Relaxed surfaces of AlScO3 (C2/m)

Miller indices refer to the conventional cell with roughly a = 12.6 Å, b = 3.1 Å, c = 5.8 Å, beta = 102.5°. A slab's termination, or an adsorbate's site, needn't be the most stable one. Unless it was free, the lattice is the bulk crystal's, which may come from another functional.

A (100) slab (4 Al, 12 O and 4 Sc atoms), relaxed in r2SCAN:
20
Lattice="3.1133 0 0 0 5.8415 0 0 0 25.2933" pbc="T T F"
O 0 0.469 7.546
O 0 3.182 7.58
Sc 1.557 1.82 7.799
Al 0 4.754 8.387
O 1.557 4.777 9.313
O 1.557 1.797 9.839
Al 0 1.847 10.729
Sc 1.557 4.722 11.42
O 0 3.413 11.501
O 0 0.355 11.68
O 1.557 4.901 13.613
O 1.557 1.843 13.792
Sc 0 0.534 13.873
Al 1.557 3.409 14.564
O 0 3.46 15.454
O 0 0.479 15.98
Al 1.557 0.502 16.906
Sc 0 3.437 17.495
O 1.557 2.074 17.713
O 1.557 4.787 17.747

A (100) slab with F added as an adsorbate (8 Al, 1 F, 24 O and 8 Sc atoms, net moment 1 μB), relaxed in r2SCAN with the first 26 atoms held:
41
Lattice="-6.2266 0 0 -3.1133 -5.8415 0 0 0 25.2933" pbc="T T F"
O -6.227 -5.372 6.296
O -3.113 -5.372 6.296
O -6.227 -2.659 6.33
O -3.113 -2.659 6.33
Sc -7.783 -4.022 6.549
Sc -4.67 -4.022 6.549
Al -6.227 -1.087 7.137
Al -3.113 -1.087 7.137
O -4.67 -1.064 8.063
O -1.557 -1.064 8.063
O -7.783 -4.045 8.589
O -4.67 -4.045 8.589
Al -6.227 -3.994 9.479
Al -3.113 -3.994 9.479
Sc -4.67 -1.119 10.17
Sc -1.557 -1.119 10.17
O -6.227 -2.428 10.251
O -3.113 -2.428 10.251
O -6.227 -5.486 10.43
O -3.113 -5.486 10.43
O -4.67 -0.94 12.363
O -1.557 -0.94 12.363
O -7.783 -3.999 12.542
O -4.67 -3.999 12.542
Sc -6.227 -5.307 12.623
Sc -3.113 -5.307 12.623
Al -4.665 -2.429 13.337
Al -1.561 -2.429 13.338
O -6.226 -2.395 14.201
O -3.113 -2.362 14.227
O -6.226 -5.41 14.712
O -3.113 -5.385 14.708
Al -7.792 -5.374 15.647
Al -4.661 -5.374 15.647
Sc -6.225 -2.422 16.25
O -7.758 -3.805 16.417
O -4.694 -3.805 16.417
O -4.694 -1.067 16.478
O -1.531 -1.068 16.478
Sc -3.112 -2.431 16.784
F -3.112 -2.5 18.626

A (100) slab with F added as an adsorbate (8 Al, 1 F, 24 O and 8 Sc atoms, net moment 1 μB), relaxed in r2SCAN with the first 26 atoms held:
41
Lattice="-6.2266 0 0 -3.1133 -5.8415 0 0 0 25.2933" pbc="T T F"
O -6.227 -5.372 6.296
O -3.113 -5.372 6.296
O -6.227 -2.659 6.33
O -3.113 -2.659 6.33
Sc -7.783 -4.022 6.549
Sc -4.67 -4.022 6.549
Al -6.227 -1.087 7.137
Al -3.113 -1.087 7.137
O -4.67 -1.064 8.063
O -1.557 -1.064 8.063
O -7.783 -4.045 8.589
O -4.67 -4.045 8.589
Al -6.227 -3.994 9.479
Al -3.113 -3.994 9.479
Sc -4.67 -1.119 10.17
Sc -1.557 -1.119 10.17
O -6.227 -2.428 10.251
O -3.113 -2.428 10.251
O -6.227 -5.486 10.43
O -3.113 -5.486 10.43
O -4.67 -0.94 12.363
O -1.557 -0.94 12.363
O -7.783 -3.999 12.542
O -4.67 -3.999 12.542
Sc -6.227 -5.307 12.623
Sc -3.113 -5.307 12.623
Al -4.649 -2.436 13.338
Al -1.571 -2.428 13.34
O -6.222 -2.374 14.221
O -3.11 -2.38 14.253
O -6.247 -5.369 14.714
O -3.119 -5.387 14.72
Al -7.795 -5.43 15.59
Al -4.683 -5.315 15.639
O -7.708 -3.799 16.3
Sc -6.198 -2.318 16.264
O -4.707 -3.737 16.398
Sc -3.12 -2.386 16.434
O -1.549 -1.024 16.456
O -4.665 -1.03 16.554
F -2.374 -3.159 18.123

A (100) slab with F added as an adsorbate (8 Al, 1 F, 24 O and 8 Sc atoms, net moment 1 μB), relaxed in r2SCAN with the first 26 atoms held:
41
Lattice="-6.2266 0 0 -3.1133 -5.8415 0 0 0 25.2933" pbc="T T F"
O -6.227 -5.372 6.296
O -3.113 -5.372 6.296
O -6.227 -2.659 6.33
O -3.113 -2.659 6.33
Sc -7.783 -4.022 6.549
Sc -4.67 -4.022 6.549
Al -6.227 -1.087 7.137
Al -3.113 -1.087 7.137
O -4.67 -1.064 8.063
O -1.557 -1.064 8.063
O -7.783 -4.045 8.589
O -4.67 -4.045 8.589
Al -6.227 -3.994 9.479
Al -3.113 -3.994 9.479
Sc -4.67 -1.119 10.17
Sc -1.557 -1.119 10.17
O -6.227 -2.428 10.251
O -3.113 -2.428 10.251
O -6.227 -5.486 10.43
O -3.113 -5.486 10.43
O -4.67 -0.94 12.363
O -1.557 -0.94 12.363
O -7.783 -3.999 12.542
O -4.67 -3.999 12.542
Sc -6.227 -5.307 12.623
Sc -3.113 -5.307 12.623
Al -4.67 -2.43 13.31
Al -1.556 -2.43 13.31
O -6.227 -2.377 14.158
O -3.113 -2.346 14.169
O -3.113 -5.382 14.727
O -6.228 -5.376 14.881
Al -7.956 -5.34 15.922
Al -4.497 -5.34 15.921
Sc -3.113 -2.502 16.218
Sc -6.227 -2.298 16.198
O -7.653 -3.689 16.344
O -4.8 -3.688 16.344
O -4.547 -1.124 16.453
O -1.679 -1.124 16.452
F -3.114 -5.282 17.215

A (100) slab with F added as an adsorbate (8 Al, 1 F, 24 O and 8 Sc atoms, net moment 1 μB), relaxed in r2SCAN with the first 26 atoms held:
41
Lattice="-6.2266 0 0 -3.1133 -5.8415 0 0 0 25.2933" pbc="T T F"
O -6.227 -5.372 6.296
O -3.113 -5.372 6.296
O -6.227 -2.659 6.33
O -3.113 -2.659 6.33
Sc -7.783 -4.022 6.549
Sc -4.67 -4.022 6.549
Al -6.227 -1.087 7.137
Al -3.113 -1.087 7.137
O -4.67 -1.064 8.063
O -1.557 -1.064 8.063
O -7.783 -4.045 8.589
O -4.67 -4.045 8.589
Al -6.227 -3.994 9.479
Al -3.113 -3.994 9.479
Sc -4.67 -1.119 10.17
Sc -1.557 -1.119 10.17
O -6.227 -2.428 10.251
O -3.113 -2.428 10.251
O -6.227 -5.486 10.43
O -3.113 -5.486 10.43
O -4.67 -0.94 12.363
O -1.557 -0.94 12.363
O -7.783 -3.999 12.542
O -4.67 -3.999 12.542
Sc -6.227 -5.307 12.623
Sc -3.113 -5.307 12.623
Al -4.652 -2.431 13.287
Al -1.577 -2.43 13.326
O -6.211 -2.288 14.144
O -3.138 -2.363 14.196
O -6.191 -5.4 14.708
O -3.109 -5.417 14.796
Al -7.752 -5.267 15.688
Al -4.69 -5.28 15.697
O -7.521 -3.487 15.695
Sc -6.106 -2.055 16.173
Sc -3.074 -2.452 16.258
O -4.761 -3.64 16.377
O -4.473 -0.985 16.505
O -1.561 -0.987 16.597
F -8.557 -4.419 17.243

A (100) slab (8 Al, 24 O and 8 Sc atoms), relaxed in HSE06+D4 with the first 26 atoms held:
40
Lattice="-6.2266 0 0 -3.1133 -5.8415 0 0 0 25.2933" pbc="T T F"
O -6.227 -5.372 6.296
O -3.113 -5.372 6.296
O -6.227 -2.659 6.33
O -3.113 -2.659 6.33
Sc -7.783 -4.022 6.549
Sc -4.67 -4.022 6.549
Al -6.227 -1.087 7.137
Al -3.113 -1.087 7.137
O -4.67 -1.064 8.063
O -1.557 -1.064 8.063
O -7.783 -4.045 8.589
O -4.67 -4.045 8.589
Al -6.227 -3.994 9.479
Al -3.113 -3.994 9.479
Sc -4.67 -1.119 10.17
Sc -1.557 -1.119 10.17
O -6.227 -2.428 10.251
O -3.113 -2.428 10.251
O -6.227 -5.486 10.43
O -3.113 -5.486 10.43
O -4.67 -0.94 12.363
O -1.557 -0.94 12.363
O -7.783 -3.999 12.542
O -4.67 -3.999 12.542
Sc -6.227 -5.307 12.623
Sc -3.113 -5.307 12.623
Al -4.67 -2.434 13.297
Al -1.557 -2.434 13.297
O -6.227 -2.381 14.178
O -3.113 -2.381 14.178
O -6.227 -5.363 14.71
O -3.113 -5.363 14.71
Al -7.783 -5.339 15.626
Al -4.67 -5.339 15.626
Sc -6.227 -2.404 16.202
Sc -3.113 -2.404 16.202
O -7.783 -3.761 16.418
O -4.67 -3.761 16.418
O -4.67 -1.059 16.453
O -1.557 -1.059 16.453

A (100) slab with F added as an adsorbate (8 Al, 1 F, 24 O and 8 Sc atoms, net moment 1 μB), relaxed in HSE06+D4 with the first 26 atoms held:
41
Lattice="-6.2266 0 0 -3.1133 -5.8415 0 0 0 25.2933" pbc="T T F"
O -6.227 -5.372 6.296
O -3.113 -5.372 6.296
O -6.227 -2.659 6.33
O -3.113 -2.659 6.33
Sc -7.783 -4.022 6.549
Sc -4.67 -4.022 6.549
Al -6.227 -1.087 7.137
Al -3.113 -1.087 7.137
O -4.67 -1.064 8.063
O -1.557 -1.064 8.063
O -7.783 -4.045 8.589
O -4.67 -4.045 8.589
Al -6.227 -3.994 9.479
Al -3.113 -3.994 9.479
Sc -4.67 -1.119 10.17
Sc -1.557 -1.119 10.17
O -6.227 -2.428 10.251
O -3.113 -2.428 10.251
O -6.227 -5.486 10.43
O -3.113 -5.486 10.43
O -4.67 -0.94 12.363
O -1.557 -0.94 12.363
O -7.783 -3.999 12.542
O -4.67 -3.999 12.542
Sc -6.227 -5.307 12.623
Sc -3.113 -5.307 12.623
Al -4.649 -2.438 13.319
Al -1.57 -2.43 13.32
O -6.223 -2.37 14.193
O -3.109 -2.382 14.225
O -6.244 -5.37 14.689
O -3.116 -5.384 14.701
Al -7.789 -5.429 15.554
Al -4.685 -5.313 15.606
Sc -6.193 -2.31 16.217
O -7.704 -3.789 16.258
O -4.709 -3.728 16.348
Sc -3.123 -2.384 16.37
O -1.548 -1.029 16.408
O -4.661 -1.032 16.507
F -2.351 -3.207 18.032
